Relaxed surfaces of TiHfC2 (R-3m)

Miller indices refer to the conventional cell with roughly a = 3.2 Å, c = 15.5 Å. A slab's termination, or an adsorbate's site, needn't be the most stable one. Unless it was free, the lattice is the bulk crystal's, which may come from another functional.

A (10-14) slab with NH2 added as an adsorbate (C16H2Hf8NTi8), relaxed in r2SCAN with the first 16 atoms held:
35
Lattice="-6.3637 0 0 -3.1819 -6.3434 0 0 0 21.81" pbc="T T F"
Hf -7.955 -4.772 6.32
Hf -4.773 -4.772 6.32
C -6.364 -3.117 6.254
C -3.182 -3.117 6.254
C -6.364 -0.062 6.306
C -3.182 -0.062 6.306
Ti -4.773 -1.57 6.424
Ti -1.591 -1.57 6.424
C -7.955 -4.809 8.547
C -4.773 -4.809 8.547
Hf -6.364 -3.181 8.543
Hf -3.182 -3.181 8.543
C -4.773 -1.533 8.506
C -1.591 -1.533 8.506
Ti -6.364 -6.332 8.552
Ti -3.182 -6.332 8.552
C -6.361 -6.283 10.768
C -3.185 -6.283 10.768
Ti -7.955 -4.769 10.783
Ti -4.773 -4.784 10.773
C -6.361 -3.214 10.787
C -3.184 -3.213 10.787
Hf -4.773 -1.551 10.774
Hf -1.591 -1.543 10.789
C -7.955 -4.592 12.87
Ti -6.356 -3.185 12.856
Ti -3.19 -3.185 12.856
C -4.773 -4.726 13.008
C -4.773 -1.759 12.959
Hf -9.508 -6.33 13.144
Hf -6.401 -6.33 13.144
C -1.591 -1.61 13.071
N -7.954 -6.297 14.85
H -7.951 -5.458 15.42
H -4.774 -0.768 15.456

A (10-14) slab with NH2 added as an adsorbate (C16H2Hf8NTi8), relaxed in r2SCAN with the first 16 atoms held:
35
Lattice="-6.3637 0 0 -3.1819 -6.3434 0 0 0 21.81" pbc="T T F"
Hf -7.955 -4.772 6.32
Hf -4.773 -4.772 6.32
C -6.364 -3.117 6.254
C -3.182 -3.117 6.254
C -6.364 -0.062 6.306
C -3.182 -0.062 6.306
Ti -4.773 -1.57 6.424
Ti -1.591 -1.57 6.424
C -7.955 -4.809 8.547
C -4.773 -4.809 8.547
Hf -6.364 -3.181 8.543
Hf -3.182 -3.181 8.543
C -4.773 -1.533 8.506
C -1.591 -1.533 8.506
Ti -6.364 -6.332 8.552
Ti -3.182 -6.332 8.552
Ti -7.942 -4.76 10.731
Ti -4.78 -4.774 10.724
C -6.356 -6.285 10.765
C -3.181 -6.288 10.77
C -6.369 -3.215 10.818
C -3.178 -3.217 10.804
Hf -4.771 -1.565 10.754
Hf -1.603 -1.562 10.793
Ti -3.228 -3.233 12.832
Hf -9.493 -6.285 12.943
Ti -6.302 -3.215 12.867
Hf -6.371 -6.296 13.022
C -7.943 -4.702 13.024
C -4.757 -4.698 13.011
C -4.776 -1.661 13.063
C -1.585 -1.662 13.158
N -2.054 -1.254 14.542
H -2.592 -1.962 15.043
H -1.306 -0.984 15.181

A (10-14) slab with NH2 added as an adsorbate (C16H2Hf8NTi8), relaxed in r2SCAN with the first 16 atoms held:
35
Lattice="-6.3637 0 0 -3.1819 -6.3434 0 0 0 21.81" pbc="T T F"
Hf -7.955 -4.772 6.32
Hf -4.773 -4.772 6.32
C -6.364 -3.117 6.254
C -3.182 -3.117 6.254
C -6.364 -0.062 6.306
C -3.182 -0.062 6.306
Ti -4.773 -1.57 6.424
Ti -1.591 -1.57 6.424
C -7.955 -4.809 8.547
C -4.773 -4.809 8.547
Hf -6.364 -3.181 8.543
Hf -3.182 -3.181 8.543
C -4.773 -1.533 8.506
C -1.591 -1.533 8.506
Ti -6.364 -6.332 8.552
Ti -3.182 -6.332 8.552
C -3.182 -6.28 10.708
C -6.364 -6.288 10.779
Ti -7.98 -4.775 10.783
Ti -4.747 -4.774 10.784
C -6.363 -3.205 10.794
C -3.182 -3.225 10.797
Hf -4.789 -1.551 10.787
Hf -1.575 -1.55 10.786
Ti -6.365 -3.205 12.872
Ti -3.179 -3.17 12.879
Hf -6.364 -6.327 13.017
C -7.936 -4.682 12.961
C -4.789 -4.686 12.966
C -4.756 -1.665 13.041
C -1.615 -1.67 13.036
Hf -3.182 -6.339 13.297
N -3.188 -6.295 15.364
H -3.269 -5.475 15.95
H -6.292 -0.758 15.968
